Relaxed structures: amorphous SiO2/HfO2 with an oxide layer of 75% Gd and 25% Y

Each slab has the added oxide between SiO2 below and HfO2 above. Learned potentials melted, quenched and relaxed it. DFT then relaxed only its middle, for up to 12 steps.

A slab (Gd6Hf24O108Si24Y2), relaxed in r2SCAN:
164
Lattice="10.5 0 0 0 10.5 0 0 0 30" pbc="T T F"
O 8.34 2.939 5.491
O 9.342 5.638 5.73
O 2.795 9.296 5.921
O 4.373 0.968 6.079
O 0.444 3.66 6.089
O 0.24 7.899 6.055
Si 9.357 4.074 6.177
O 2.63 5.498 6.196
O 7.881 7.636 6.452
O 5.598 9.187 6.501
O 5.832 3.13 6.62
Si 9.432 7.019 6.598
Si 4.148 9.952 6.627
O 2.979 3.093 6.696
Si 1.805 4.212 6.821
O 5.072 6.774 6.789
Si 1.552 8.604 6.794
Si 4.413 2.364 6.928
Si 7.42 2.819 6.899
Si 6.339 7.835 7.066
Si 3.541 6.37 7.244
O 8.438 3.956 7.575
O 2.469 7.542 7.659
O 0.802 9.751 7.658
O 7.462 1.465 7.833
O 9.897 6.681 8.138
O 3.784 10.035 8.219
O 1.189 4.68 8.278
O 4.423 2.023 8.516
O 3.766 5.393 8.519
O 6.7 7.83 8.643
Si 0.62 0.262 8.897
O 9.77 1.144 8.883
O 1.883 1.278 8.897
Si 3.447 0.871 9.081
Si 0.252 5.694 9.139
Si 8.202 1.289 9.287
Si 4.289 5.178 10.031
O 7.97 2.619 10.186
O 4.865 3.682 10.21
Si 6.199 7.652 10.225
O 0.787 9.857 10.198
O 7.928 0.016 10.305
O 5.484 6.179 10.309
O 10.472 5.604 10.626
O 3.819 1.077 10.675
O 5.215 8.715 10.892
O 3.036 5.307 11.066
O 7.59 7.447 11.066
Si 4.581 2.441 11.216
O 5.99 1.93 11.757
Si 7.484 2.584 11.766
Si 0.804 10.261 11.788
O 0.611 1.387 11.941
Si 8.354 10.357 11.928
O 9.816 9.728 12.216
O 3.814 3.155 12.442
O 1.334 3.796 12.416
O 7.597 4.042 12.402
O 2.144 9.716 12.417
O 8.281 1.371 12.51
Si 2.808 4.485 12.471
Gd 9.736 4.985 12.709
Si 7.615 7.702 12.693
O 7.378 9.359 12.78
Gd 4.262 9.478 12.802
Si 0.811 2.4 13.199
O 9.043 7.164 13.249
O 6.395 6.978 13.434
O 3.489 5.261 13.691
Gd 5.723 4.931 13.855
O 0.851 5.915 13.879
O 10.016 2.977 13.974
O 1.972 1.813 14.095
O 4.865 0.877 14.226
O 3.473 8.494 14.559
O 6.54 2.958 14.768
Hf 10.214 6.909 15.032
O 8.7 5.311 15.148
Si 6.085 1.465 15.171
O 0.831 8.54 15.425
O 7.507 0.723 15.512
Hf 3.252 1.662 15.54
Si 2.408 8.927 15.686
O 5.243 5.664 15.826
Y 8.529 3.304 15.916
Gd 2.968 5.632 15.906
O 8.825 8.081 16.149
O 2.446 10.496 16.137
O 2.929 3.446 16.189
O 6.21 8.423 16.364
Y 7.254 6.423 16.484
O 5.239 1.425 16.589
O 0.661 5.931 16.677
Hf 7.702 9.614 16.704
O 2.692 7.989 17.009
O 7.005 4.248 17.297
Gd 0.246 8.265 17.896
Gd 4.753 8.211 18.008
O 9.195 10.021 18.036
O 9.51 3.383 18.057
O 3.9 6.006 18.212
O 9.067 6.386 18.229
Hf 0.163 5.064 18.445
O 3.943 10.235 18.413
Hf 5.355 1.113 18.646
O 4.521 2.989 18.565
Hf 5.555 4.742 18.583
O 6.647 9.839 18.558
O 6.435 6.709 18.711
O 1.034 6.72 19.314
O 7.165 1.626 19.357
O 1.826 4.393 19.36
O 1.081 9.329 19.5
O 1.857 1.471 19.737
Hf 8.478 3.057 19.818
Hf 8.33 10.237 19.79
Hf 2.853 6.333 19.923
Hf 8.046 6.403 19.911
Hf 3.03 2.959 19.964
O 7.008 4.528 19.992
Hf 2.664 10.192 19.961
O 3.841 8.144 20.243
O 9.534 4.847 20.342
O 8.834 8.295 20.272
O 9.425 1.319 20.426
O 4.375 1.259 20.456
O 4.208 4.798 20.459
O 2.985 3.026 22.034
O 8.237 3.026 22.024
O 2.987 6.525 22.035
O 8.238 6.525 22.024
O 2.985 10.027 22.035
O 8.236 10.027 22.025
O 0.264 3.023 22.225
O 5.511 3.021 22.23
O 0.265 6.523 22.223
O 5.512 6.52 22.228
O 0.263 10.021 22.226
O 5.511 10.021 22.23
Hf 4.398 1.272 22.521
Hf 9.65 1.272 22.509
Hf 4.398 4.771 22.521
Hf 9.65 4.772 22.509
Hf 4.399 8.271 22.52
Hf 9.651 8.271 22.509
Hf 1.733 3.021 23.617
Hf 6.987 3.02 23.611
Hf 1.733 6.521 23.616
Hf 6.987 6.52 23.61
Hf 1.733 10.02 23.617
Hf 6.987 10.02 23.611
O 0.587 1.271 24.037
O 3.028 1.275 23.994
O 5.841 1.27 24.042
O 8.28 1.274 23.982
O 0.586 4.772 24.039
O 3.027 4.771 23.993
O 5.84 4.771 24.042
O 8.28 4.773 23.98
O 0.586 8.27 24.039
O 3.028 8.274 23.991
O 5.84 8.27 24.042
O 8.279 8.273 23.979

A slab (Gd6Hf24O108Si24Y2), relaxed in r2SCAN:
164
Lattice="10.5 0 0 0 10.5 0 0 0 29" pbc="T T F"
O 6.88 1.986 5.196
O 9.453 3.037 5.185
O 0.9 5.006 5.289
O 8.8 5.603 5.41
O 7.811 8.13 5.431
O 8.746 0.333 5.569
O 3.539 5.602 5.587
O 6.226 5.941 5.689
O 4.389 0.881 5.848
Si 8.409 1.913 5.772
Si 9.922 4.499 5.806
O 1.839 7.519 5.8
O 4.967 3.49 5.895
Si 7.684 6.596 6.032
Si 5.539 1.998 6.119
Si 2.026 5.938 6.053
O 10.185 8.838 6.118
O 2.057 10.131 6.1
Si 4.941 5.082 6.205
Si 8.664 9.329 6.179
Si 1.22 8.806 6.542
Si 3.386 0.126 6.89
O 8.416 2.32 7.343
O 10.035 4.465 7.434
O 7.998 6.759 7.647
O 3.985 9.291 7.575
O 5.978 1.661 7.664
O 1.813 5.718 7.654
O 8.048 9.364 7.699
O 4.933 5.23 7.809
O 3.024 1.074 8.133
O 1.68 3.224 8.232
O 1.264 8.725 8.164
Si 0.859 4.606 8.348
O 5.887 7.891 8.358
Si 7.259 2.281 8.458
Si 7.469 8.053 8.499
O 6.852 3.763 8.892
Si 4.512 8.521 8.877
Si 2.916 2.451 9.017
Si 5.457 4.529 9.156
O 4.2 3.466 9.403
O 3.273 7.588 9.445
Si 1.748 8.266 9.614
O 7.591 1.413 9.762
O 0.587 4.725 9.926
O 7.759 7.861 10.047
O 4.606 9.713 10.081
O 6.073 5.618 10.265
O 0.544 7.455 10.32
O 2.779 1.635 10.442
O 1.971 9.618 10.481
Si 3.225 0.086 10.806
Si 7.26 6.572 10.957
Si 8.005 1.469 11.331
O 8.787 5.967 11.316
O 9.234 2.403 11.647
Si 10.148 6.965 11.597
O 8.103 10.361 11.726
Gd 0.195 3.953 11.941
O 6.712 1.894 12.242
O 6.497 7.262 12.194
O 3.725 0.02 12.294
O 9.481 8.256 12.285
Y 5.559 9.469 12.461
O 0.642 6.17 12.598
Si 8.845 9.556 12.941
O 1.378 2.809 13.371
Si 6.348 1.878 13.832
O 9.804 10.435 13.821
O 4.447 8.356 14.048
O 7.525 9.268 13.979
O 5.484 0.543 14.08
Gd 5.679 6.51 14.187
O 1.825 0.155 14.311
O 5.872 3.287 14.319
O 3.78 5.584 14.357
Gd 2.137 6.977 14.432
Si 1.704 1.78 14.532
O 7.627 1.373 14.87
O 9.262 4.906 14.863
O 10.301 7.932 14.95
Gd 3.809 10.164 15.342
Si 7.476 10.262 15.345
O 3.065 2.04 15.433
Hf 0.281 9.866 15.517
O 0.477 1.693 15.675
Gd 9.15 3.016 15.816
Gd 4.375 3.974 15.778
O 1.271 5.685 15.947
O 6.195 5.588 16.004
Hf 9.854 6.391 16.013
O 2.021 8.758 15.962
O 6.231 9.798 16.317
O 8.719 9.908 16.329
O 8.332 7.004 17.351
O 8.29 3.944 17.504
O 2.979 3.81 17.582
O 0.577 10.337 17.598
O 3.373 10.429 17.571
Y 1.818 1.921 17.718
O 0.326 3.711 17.686
O 5.559 3.743 17.693
O 2.995 7.014 17.782
O 0.399 7.117 17.785
Hf 6.864 5.303 17.9
Hf 7.13 8.722 17.874
O 5.85 7.224 18.043
Hf 1.75 5.354 18.052
Hf 2.023 8.793 18.105
O 8.73 1.687 18.799
O 8.683 8.933 19.143
Hf 9.508 3.553 19.188
Hf 4.498 0.247 19.344
Hf 9.857 0.172 19.272
Hf 4.406 3.54 19.292
Hf 4.327 6.953 19.334
Hf 9.616 7.057 19.318
O 3.258 1.867 19.351
O 6.07 9.39 19.433
O 8.469 5.421 19.456
O 3.215 5.284 19.577
O 3.458 8.836 19.553
O 0.573 1.834 19.702
O 5.765 5.334 19.731
O 0.527 5.404 19.712
O 0.698 8.857 19.739
O 5.724 1.85 19.761
O 4.682 0.136 21.369
O 9.931 0.133 21.365
O 4.681 3.633 21.369
O 9.93 3.628 21.361
O 4.681 7.133 21.368
O 9.929 7.132 21.361
O 1.962 0.132 21.56
O 7.211 0.138 21.563
O 1.961 3.635 21.556
O 7.21 3.635 21.563
O 1.96 7.133 21.561
O 7.21 7.136 21.568
Hf 0.846 1.882 21.842
Hf 0.848 5.381 21.843
Hf 0.848 8.883 21.845
Hf 6.095 1.886 21.852
Hf 6.098 5.385 21.853
Hf 6.099 8.887 21.851
Hf 8.686 3.633 22.95
Hf 3.434 0.132 22.952
Hf 8.685 0.135 22.952
Hf 3.432 3.633 22.952
Hf 3.434 7.132 22.953
Hf 8.688 7.133 22.953
O 4.731 1.883 23.329
O 9.983 1.884 23.321
O 4.732 5.384 23.328
O 9.984 5.381 23.318
O 4.732 8.882 23.325
O 9.984 8.878 23.321
O 2.289 1.885 23.368
O 7.54 1.886 23.377
O 2.289 5.383 23.374
O 7.542 5.384 23.379
O 2.289 8.884 23.375
O 7.542 8.889 23.378

A slab (Gd6Hf24O108Si24Y2), relaxed in r2SCAN:
164
Lattice="10.5 0 0 0 10.5 0 0 0 30" pbc="T T F"
O 8.882 0.385 5.388
O 0.942 1.291 5.481
O 3.593 0.827 5.615
O 0.524 9.231 5.61
O 6.196 0.616 5.7
O 0.556 6.672 5.842
Si 10.387 0.167 5.968
O 2.601 3.229 6.123
Si 7.65 1.052 6.234
Si 2.325 1.642 6.224
O 7.774 2.646 6.181
O 9.667 4.363 6.339
O 2.803 8.039 6.347
O 5.389 7.23 6.53
Si 1.197 8.036 6.463
Si 4.857 0.524 6.598
O 7.023 5.058 6.604
O 4.294 5.002 6.935
Si 0.125 5.529 6.909
Si 8.195 3.984 6.96
Si 5.708 5.776 7.191
Si 4.173 8.086 7.207
Si 2.924 4.26 7.338
O 4.696 9.592 7.3
O 10.269 0.291 7.578
O 1.544 5.079 7.569
O 7.701 0.554 7.786
O 2.305 1.253 7.827
O 4.858 1.587 7.856
O 9.619 6.216 8.002
O 0.794 8.129 8.06
O 8.791 8.791 8.482
Si 8.999 10.402 8.488
O 8.339 3.732 8.557
Si 3.509 1.893 8.734
O 3.242 3.494 8.743
O 3.883 7.493 8.701
Si 9.894 7.629 8.739
O 5.988 5.991 8.779
Si 5.14 7.113 9.665
O 9.403 0.479 9.909
O 0.26 3.978 9.902
Si 9.192 3.988 9.882
O 5.988 8.449 9.965
O 3.31 1.206 10.207
O 10.132 7.353 10.304
O 6.917 0.392 10.682
O 8.563 2.67 10.857
Si 8.358 1.021 10.978
O 4.477 6.612 11.065
O 8.685 4.958 11.161
Si 6.584 9.347 11.19
Si 2.561 1.475 11.646
Y 1.248 4.628 11.757
O 7.832 8.638 11.82
O 1.008 0.984 11.859
O 2.646 3.032 11.933
Si 8.672 3.713 12.286
O 5.431 9.6 12.28
O 8.885 0.714 12.435
Y 9.536 7.516 12.391
Si 4.228 6.92 12.636
O 3.364 0.591 12.826
Si 10.398 0.41 12.917
O 10.132 3.601 12.948
O 7.4 3.315 13.059
O 3.225 5.702 13.129
O 3.423 8.292 13.053
O 0.702 6.218 13.205
O 0.147 9.341 13.224
Si 4.205 9.729 13.296
O 5.59 6.851 13.456
O 8.159 6.43 13.988
O 4.834 3.825 14.198
O 10.309 1.045 14.407
Si 3.523 4.67 14.402
Si 6.807 7.152 14.511
O 2.365 3.558 14.565
O 4.571 10.133 14.815
Gd 3.917 1.82 14.947
Gd 6.898 3.934 15.016
Hf 1.444 6.604 14.99
O 6.873 8.634 15.055
Gd 0.319 3.005 15.351
O 10.292 7.601 15.449
Gd 0.488 9.712 15.541
O 8.935 3.973 15.698
O 3.228 5.661 15.697
O 1.923 1.06 15.803
O 6.463 6.103 15.792
O 2.242 8.332 15.799
O 5.878 2.255 15.993
O 0.787 5.166 16.18
Gd 9.064 6.041 16.343
Gd 5.868 9.589 16.786
O 3.668 2.589 17.325
Hf 2.46 4.598 17.543
O 4.582 7.728 17.55
O 3.775 10.2 17.616
Hf 2.382 1.089 17.721
O 6.985 4.392 17.7
O 7.22 7.855 17.684
Hf 2.751 8.385 17.749
O 1.072 2.911 17.75
Hf 5.852 6.239 17.787
O 1.087 9.859 17.832
Hf 5.647 2.817 17.899
O 6.617 0.992 18.014
O 4.424 4.815 18.044
O 1.73 6.479 18.017
O 9.145 6.171 18.652
O 9.015 9.808 18.793
O 8.95 2.746 18.953
Hf 7.972 0.931 19.5
Hf 8.107 4.482 19.51
Hf 8.056 8.101 19.478
O 2.061 4.482 19.588
O 1.991 1.114 19.701
O 6.603 6.238 19.724
Hf 0.587 6.293 19.715
O 2.123 8.267 19.713
Hf 0.429 2.794 19.761
O 6.474 2.893 19.823
Hf 0.44 9.797 19.794
O 6.742 9.686 19.98
O 10.057 7.99 20.183
O 10.032 1.025 20.305
O 10.076 4.578 20.279
O 4.006 2.796 20.986
O 4.014 6.315 20.993
O 4.019 9.825 21.028
O 7.445 1.117 21.479
Hf 3.058 4.547 21.52
O 7.484 4.552 21.454
O 1.553 6.307 21.535
O 7.486 7.881 21.476
Hf 3.053 1.057 21.564
O 1.535 2.832 21.57
Hf 3.079 8.081 21.567
O 1.538 9.828 21.594
Hf 5.959 2.803 21.826
Hf 5.958 6.306 21.826
Hf 5.959 9.804 21.829
O 5.07 4.554 22.444
O 5.068 1.054 22.451
O 9.544 2.794 22.482
O 9.543 6.299 22.485
O 5.068 8.054 22.453
O 9.542 9.798 22.494
Hf 8.48 1.052 23.198
Hf 8.482 4.552 23.186
Hf 8.48 8.052 23.194
O 2.121 1.05 23.372
Hf 0.794 2.799 23.419
O 2.123 4.554 23.37
Hf 0.795 6.301 23.421
O 2.125 8.052 23.382
Hf 0.795 9.798 23.424
O 7.266 2.802 23.545
O 7.264 6.296 23.541
O 7.264 9.798 23.552
O 10.255 1.052 24.268
O 10.255 4.547 24.258
O 10.254 8.046 24.266

A slab (Gd6Hf24O108Si24Y2), relaxed in r2SCAN:
164
Lattice="10.5 0 0 0 10.5 0 0 0 29" pbc="T T F"
O 8.595 2.858 5.203
O 0.786 3.398 5.379
O 10.207 0.818 5.467
O 5.875 2.416 5.524
O 2.65 5.409 5.541
O 3.262 2.797 5.677
O 1.741 9.798 5.743
Si 10.053 2.413 5.805
O 3.583 8.041 5.751
O 4.184 0.282 5.963
Si 7.246 3.088 6.104
Si 2.167 3.931 6.082
Si 4.482 1.883 6.208
O 9.866 8.601 6.161
O 5.073 6.066 6.315
Si 3.209 9.513 6.338
Si 0.245 10.005 6.277
O 7.181 4.684 6.386
Si 3.532 6.531 6.355
O 7.477 7.368 6.353
Si 6.567 6.095 6.889
Si 8.673 8.107 7.185
O 10.048 2.59 7.415
O 7.49 2.323 7.513
O 2.063 4.099 7.716
O 4.572 2.184 7.797
O 2.935 6.519 7.875
O 3.147 9.309 7.941
O 0.291 10.341 7.867
O 8.343 9.506 7.98
Si 8.811 2.454 8.435
O 6.499 6.269 8.51
O 8.938 7.068 8.454
Si 2.335 5.307 8.787
Si 9.527 10.202 8.877
Si 4.075 2.689 9.244
O 9 1.154 9.347
O 8.569 3.773 9.313
Si 3.541 10.14 9.355
O 3.248 1.266 9.512
O 3.503 4.229 9.456
Si 7.683 6.853 9.476
O 5.112 9.662 9.458
O 1.293 5.507 9.99
O 5.364 2.826 10.233
O 10.02 9.396 10.187
O 7.218 8.177 10.315
O 8.242 5.922 10.701
Si 5.898 9.099 10.744
Si 8.526 4.28 10.83
O 2.886 9.631 10.757
O 5.286 5.467 11.186
Si 5.629 3.875 11.445
O 9.989 4.052 11.433
Si 0.931 4.841 11.504
O 6.362 10.43 11.541
O 7.26 3.765 11.684
O 5.061 8.052 11.661
Si 10.188 9.87 11.763
O 2.073 3.766 11.912
O 0.982 0.274 12.029
O 8.922 0.322 12.011
Si 2.558 10.424 12.184
O 3.257 1.379 12.379
Si 5.034 6.579 12.376
O 0.662 6.026 12.513
Si 7.486 0.164 12.715
O 4.667 3.493 12.687
Si 3.127 2.934 12.849
Gd 8.322 7.237 12.801
O 10.21 8.582 12.752
O 3.711 6.434 13.323
O 6.261 6.392 13.441
O 2.895 9.445 13.428
O 7.463 9.204 13.486
O 7.279 1.469 13.611
Gd 1.704 7.468 13.766
O 2.752 3.075 14.402
O 8.593 7.018 14.867
O 8.688 3.817 15.348
Y 4.873 6.086 15.335
Hf 7.971 1.888 15.488
O 0.573 6.478 15.516
Y 4.465 9.48 15.507
O 9.348 0.571 15.749
Gd 8.126 9.123 15.661
O 5.158 3.963 15.816
O 6.485 0.333 15.861
O 2.91 7.781 15.878
O 3.205 0.607 15.977
Hf 9.222 5.574 16.009
O 6.038 7.848 15.983
Hf 3.699 2.51 16.069
Hf 1.43 7.27 17.207
Gd 0.904 0.603 17.405
O 7.748 5.953 17.419
O 7.633 2.258 17.512
O 2.33 2.679 17.455
O 0.144 8.911 17.51
O 2.389 5.499 17.679
O 5.01 5.991 17.737
O 4.854 2.226 17.819
O 10.314 2.487 17.845
O 10.306 5.663 17.795
O 7.739 9.122 17.819
O 4.89 9.22 17.845
Gd 6.276 4.065 17.894
Gd 6.353 0.495 18.134
Hf 6.285 7.582 18.1
Hf 1.068 4.052 18.326
O 2.549 7.694 18.936
O 2.557 0.45 18.965
Hf 8.921 2.278 19.307
Hf 3.684 5.776 19.303
Hf 9.179 9.211 19.327
Hf 3.6 2.219 19.382
O 7.879 4.051 19.433
Hf 8.908 5.844 19.39
Hf 3.647 9.303 19.414
O 10.38 0.405 19.608
O 7.937 0.535 19.595
O 7.686 7.417 19.58
O 2.492 3.965 19.716
O 4.974 4.093 19.738
O 4.982 7.511 19.814
O 10.227 7.495 19.848
O 4.912 0.546 19.89
O 10.317 4.072 19.886
O 9.114 2.274 21.449
O 3.863 2.268 21.455
O 3.859 5.771 21.453
O 9.108 5.773 21.45
O 3.862 9.272 21.456
O 9.111 9.265 21.453
O 6.391 2.268 21.642
O 6.387 5.768 21.643
O 6.388 9.269 21.644
O 1.139 2.267 21.651
O 1.137 5.768 21.656
O 1.139 9.262 21.654
Hf 0.026 0.515 21.936
Hf 5.272 0.518 21.937
Hf 0.024 4.017 21.937
Hf 5.273 4.017 21.934
Hf 0.022 7.515 21.943
Hf 5.272 7.518 21.933
Hf 2.61 2.265 23.041
Hf 7.86 2.268 23.032
Hf 2.611 5.766 23.042
Hf 7.857 5.767 23.034
Hf 2.61 9.264 23.043
Hf 7.858 9.267 23.035
O 3.904 0.52 23.413
O 9.152 0.521 23.403
O 3.903 4.017 23.407
O 9.151 4.02 23.405
O 3.906 7.518 23.41
O 9.152 7.517 23.414
O 1.461 0.514 23.466
O 6.711 0.518 23.461
O 1.462 4.016 23.467
O 6.71 4.018 23.46
O 1.463 7.515 23.474
O 6.711 7.518 23.459

A slab (Gd6Hf24O108Si24Y2), relaxed in r2SCAN:
164
Lattice="10.5 0 0 0 10.5 0 0 0 29" pbc="T T F"
O 2.804 2.815 5.131
O 8.186 3.61 5.112
O 4.209 0.537 5.342
O 5.684 2.677 5.278
O 9.304 6.249 5.369
O 7.726 0.898 5.496
O 0.268 4.088 5.452
O 0.856 7.983 5.553
Si 4.201 2.12 5.704
Si 7.235 2.443 5.787
Si 9.264 4.665 5.785
O 8.827 8.846 5.795
O 6.186 9.282 5.774
O 3.549 8.567 5.862
Si 1.425 3.113 6.022
Si 9.853 7.605 6.105
Si 4.667 9.713 6.162
Si 7.643 9.903 6.188
O 0.707 1.694 6.416
Si 2.077 8.446 6.537
O 1.689 9.894 7.142
O 4.124 2.274 7.31
O 8.797 4.752 7.34
O 7.365 2.613 7.409
O 1.978 3.761 7.408
Si 0.971 0.713 7.699
O 10.065 7.369 7.731
O 2.145 7.383 7.77
O 4.688 10.034 7.751
O 7.71 10.076 7.798
Si 2.926 2.761 8.277
Si 7.881 3.848 8.327
O 10.11 0.345 8.462
O 1.993 1.491 8.707
Si 0.854 7.152 8.734
O 6.663 4.748 8.931
Si 8.734 10.219 9.055
Si 4.676 10.027 9.341
O 3.516 3.589 9.485
O 8.565 3.253 9.664
O 0.909 5.863 9.689
O 1.001 8.447 9.807
O 8.565 8.784 9.851
O 3.611 8.935 9.869
O 6.124 9.647 9.876
O 4.406 0.997 9.994
O 6.445 7.105 10.08
O 8.385 0.739 10.23
Si 6.409 5.498 10.335
Si 7.096 8.544 10.532
Si 8.13 2.193 10.838
Si 2.309 8.604 10.769
O 4.825 5.28 10.855
Si 3.686 4.103 10.982
O 6.519 2.134 11.17
Si 1.355 5.901 11.299
Si 5.024 1.574 11.386
O 2.48 7.128 11.45
O 2.3 4.61 11.583
O 7.226 5.247 11.685
O 4.211 2.883 11.908
O 2.358 9.688 11.98
O 6.904 8.649 12.113
O 8.934 2.496 12.182
O 0.114 6.003 12.254
O 4.76 0.403 12.508
Gd 5.347 6.867 12.653
Si 3.491 9.974 13.123
Gd 8.791 5.597 13.354
O 4.331 8.672 13.619
O 8.858 10.318 13.62
O 7.012 6.842 14.045
Hf 8.648 1.885 14.078
O 4.538 5.505 14.077
Gd 6.582 9.791 14.052
O 6.762 1.562 14.222
O 2.792 0.266 14.323
O 8.426 3.789 14.672
Gd 5.479 3.695 14.879
O 3.363 2.82 14.989
Si 9.413 9.816 15.12
Si 3.178 1.296 15.538
O 9.244 6.304 15.498
O 0.192 8.938 15.46
O 8.029 9.032 15.584
O 9.52 0.886 15.706
O 0.486 3.876 15.877
Gd 3.897 6.639 15.931
Hf 7.379 7.018 16.048
O 4.661 0.846 16.112
O 5.598 7.948 16.402
O 4.303 4.537 16.534
O 1.954 1.498 16.593
Hf 9.252 4.473 16.568
O 6.913 5.012 16.564
Hf 2.261 3.816 16.701
O 2.085 5.95 16.974
Y 0.059 7.687 17.299
Y 10.494 1.11 17.784
O 9.108 2.878 17.833
O 3.942 2.616 18.012
O 9.638 5.781 18.035
O 7.782 7.549 17.951
O 9.695 9.629 18.048
Hf 5.143 0.874 18.106
O 4.062 9.596 18.111
O 4.67 6.319 18.247
Hf 5.358 4.293 18.331
O 6.427 2.434 18.511
O 6.621 10.059 18.537
O 1.681 3.787 18.636
Hf 5.597 8.154 18.589
O 1.664 8.129 18.843
O 1.644 0.835 19.361
O 6.962 4.734 19.427
Gd 2.701 6.174 19.359
Hf 8.326 9.461 19.513
Hf 8.145 2.901 19.588
Hf 8.326 6.253 19.596
Hf 2.742 9.593 19.601
Hf 2.786 2.505 19.658
O 9.021 0.978 19.913
O 4.197 0.907 20.012
O 4.102 4.279 19.998
O 6.871 7.878 20.088
O 9.514 7.866 20.103
O 4.067 8.014 20.098
O 9.345 4.411 20.176
O 2.94 2.655 21.705
O 8.191 2.663 21.708
O 2.946 6.16 21.704
O 8.194 6.159 21.709
O 2.944 9.666 21.708
O 8.195 9.659 21.709
O 0.219 2.66 21.904
O 5.469 2.658 21.902
O 0.221 6.158 21.898
O 5.471 6.161 21.905
O 0.221 9.659 21.906
O 5.473 9.66 21.899
Hf 4.354 0.908 22.192
Hf 9.607 0.909 22.192
Hf 4.358 4.409 22.188
Hf 9.605 4.409 22.192
Hf 4.359 7.911 22.19
Hf 9.607 7.908 22.192
Hf 1.692 2.658 23.291
Hf 6.94 2.658 23.292
Hf 1.693 6.157 23.287
Hf 6.944 6.158 23.295
Hf 1.693 9.659 23.293
Hf 6.942 9.659 23.292
O 0.544 0.91 23.719
O 2.986 0.911 23.668
O 5.793 0.908 23.718
O 8.234 0.911 23.663
O 0.546 4.412 23.717
O 2.987 4.408 23.658
O 5.795 4.409 23.716
O 8.236 4.411 23.667
O 0.546 7.906 23.718
O 2.987 7.911 23.659
O 5.796 7.913 23.72
O 8.237 7.909 23.665

A slab (Gd6Hf24O108Si24Y2), relaxed in r2SCAN:
164
Lattice="10.5 0 0 0 10.5 0 0 0 29" pbc="T T F"
O 7.322 1.73 5.121
O 6.641 9.567 5.2
O 9.236 10.458 5.229
O 0.609 8.67 5.346
O 7.77 4.581 5.439
O 7.495 7.1 5.387
O 1.306 0.767 5.589
Si 7.697 0.242 5.673
O 10.034 6.24 5.652
O 2.22 6.694 5.846
O 4.83 7.526 5.788
Si 6.352 8.117 5.933
Si 0.179 10.134 5.884
Si 7.357 3.101 6.027
Si 8.454 5.959 6.029
O 3.028 2.708 6.059
O 4.219 4.967 6.149
Si 0.727 7.261 6.146
Si 3.73 6.478 6.413
O 5.844 3.1 6.644
Si 1.938 1.7 6.761
Si 4.263 3.494 6.816
O 8.655 2.882 6.956
O 7.672 0.173 7.307
O 6.643 8.289 7.515
O 0.143 10.117 7.514
O 0.671 2.4 7.562
O 8.443 6.073 7.662
O 0.541 7.594 7.747
O 2.887 0.908 7.848
O 3.634 6.554 8.01
Si 9.725 2.888 8.143
Si 7.491 9.409 8.316
O 3.903 3.24 8.408
Si 0.024 8.908 8.595
O 10.012 4.357 8.778
O 8.91 8.797 8.83
Si 3.452 1.774 9.101
Si 8.961 5.512 9.083
O 9.26 1.999 9.389
Si 4.131 6.736 9.532
O 6.62 9.822 9.591
O 4.76 1.173 9.788
O 5.745 6.515 9.79
O 0.733 9.499 9.919
O 7.755 4.782 9.954
O 2.149 1.449 10.078
O 9.644 6.519 10.16
O 3.73 8.187 10.173
O 3.426 5.567 10.353
Si 5.898 0.346 10.606
Si 1.365 0.244 10.768
Si 6.479 5.417 10.751
O 5.491 4.16 11.041
O 6.95 1.261 11.345
Gd 8.677 2.426 11.387
Si 3.952 4.507 11.471
O 2.868 3.368 11.623
Si 3.747 9.005 11.582
Si 10.218 6.181 11.655
O 2.36 9.875 11.741
O 5.071 9.906 11.68
O 0.247 0.865 11.829
O 1.31 6.407 11.799
O 9.929 4.629 12.177
O 6.899 6.065 12.183
O 9.634 7.15 12.839
O 3.914 5.238 12.944
O 3.604 8.102 12.919
Y 1.705 4.372 13.129
Y 1.28 7.988 13.305
O 7.685 3.268 13.377
Si 0.372 1.108 13.488
Gd 5.304 6.8 13.647
O 9.289 1.365 13.852
O 1.183 2.41 13.862
Gd 8.338 5.362 13.87
O 0.812 10.196 14.193
Si 8.359 2.495 14.613
O 1.376 6.2 14.565
O 6.238 5.201 15.102
O 6.595 8.323 15.193
O 9.156 3.659 15.432
O 4.225 6.791 15.574
O 7.402 1.738 15.693
O 8.705 6.278 15.875
O 2.294 8.524 16.075
O 3.044 4.467 16.192
Hf 2.273 6.418 16.248
O 2.2 1.083 16.349
O 9.732 9.011 16.253
Hf 0.979 9.951 16.251
Hf 8.074 7.991 16.481
Gd 4.802 8.771 16.525
Hf 5.069 5.128 16.623
Hf 2.582 2.717 17.247
Si 7.496 1.341 17.26
Gd 9.074 4.738 17.37
O 6.229 0.372 17.578
O 8.911 0.644 17.631
O 0.845 6.354 17.625
O 0.751 3.466 17.736
O 4.584 3.285 17.796
O 6.438 8.117 17.796
O 4.018 6.538 17.898
O 6.63 5.076 18.092
O 7.456 2.661 18.262
O 0.843 10.124 18.351
O 8.909 6.852 18.512
O 3.905 9.958 18.505
O 2.369 1.918 19.208
Hf 5.844 3.371 19.283
Hf 0.299 6.786 19.445
Hf 9.49 10.367 19.365
Gd 6.932 6.893 19.514
Hf 5.814 10.146 19.452
O 7.696 9.588 19.578
Hf 2.337 10.152 19.59
Hf 0.964 3.33 19.705
Hf 3.478 6.553 19.749
O 2.182 8.091 19.68
O 2.138 5.12 19.758
O 5.29 1.525 20.087
O 10.192 1.609 20.146
O 10.077 4.917 20.053
O 5.045 5.128 20.155
O 5.043 8.31 20.177
O 10.147 8.584 20.177
O 1.078 3.261 21.761
O 6.327 3.265 21.755
O 1.08 6.766 21.76
O 6.328 6.762 21.753
O 1.08 10.262 21.765
O 6.329 10.263 21.754
O 3.797 3.263 21.946
O 9.05 6.767 21.949
O 3.801 10.266 21.947
O 9.052 3.265 21.954
O 3.802 6.764 21.954
O 9.054 10.263 21.955
Hf 4.917 1.515 22.234
Hf 10.169 1.514 22.246
Hf 4.915 5.013 22.236
Hf 10.165 5.017 22.24
Hf 4.918 8.515 22.234
Hf 10.17 8.514 22.245
Hf 2.331 3.262 23.344
Hf 7.578 3.263 23.341
Hf 2.331 6.763 23.345
Hf 7.578 6.763 23.339
Hf 2.336 10.263 23.346
Hf 7.581 10.262 23.34
O 1.037 1.515 23.722
O 6.285 1.516 23.708
O 1.034 5.018 23.712
O 6.281 5.014 23.711
O 1.039 8.513 23.72
O 6.286 8.515 23.709
O 3.481 1.514 23.763
O 8.726 1.513 23.767
O 3.476 5.01 23.765
O 8.724 5.016 23.764
O 3.482 8.517 23.764
O 8.727 8.511 23.767
